Relaxed crystal structures

SnO (P21/c), relaxed in r2SCAN+rVV10:
{"group": "P2_1/c", "cell": {"a": 5.52, "b": 4.858, "c": 5.827, "beta": 102.2}, "sites": [["Sn", "4e", 0.2479, -0.0012, 0.2193], ["O", "4e", 0.8943, 0.1873, 0.107]]}

PbO (P4/nmm), relaxed in r2SCAN+rVV10:
{"group": "P4/nmm", "origin": 2, "cell": {"a": 3.979, "c": 5.012}, "sites": [["Pb", "2c", 0.25, 0.25, 0.2363], ["O", "2a", 0.75, 0.25, 0]]}

SiS (Cmcm), relaxed in r2SCAN+rVV10:
{"group": "Cmcm", "cell": {"a": 3.315, "b": 13.599, "c": 3.935}, "sites": [["Si", "4c", 0, 0.0483, 0.25], ["S", "4c", 0, 0.6495, 0.25]]}

GeO (P21/c), relaxed in r2SCAN+rVV10:
{"group": "P2_1/c", "cell": {"a": 5.078, "b": 4.545, "c": 5.43, "beta": 102.96}, "sites": [["Ge", "4e", 0.2455, -0.0167, 0.2162], ["O", "4e", 0.8988, 0.1898, 0.1086]]}

SiO (Cmcm), relaxed in r2SCAN+rVV10:
{"group": "Cmcm", "cell": {"a": 2.812, "b": 9.192, "c": 4.038}, "sites": [["Si", "4c", 0, 0.0706, 0.25], ["O", "4c", 0, 0.6678, 0.25]]}
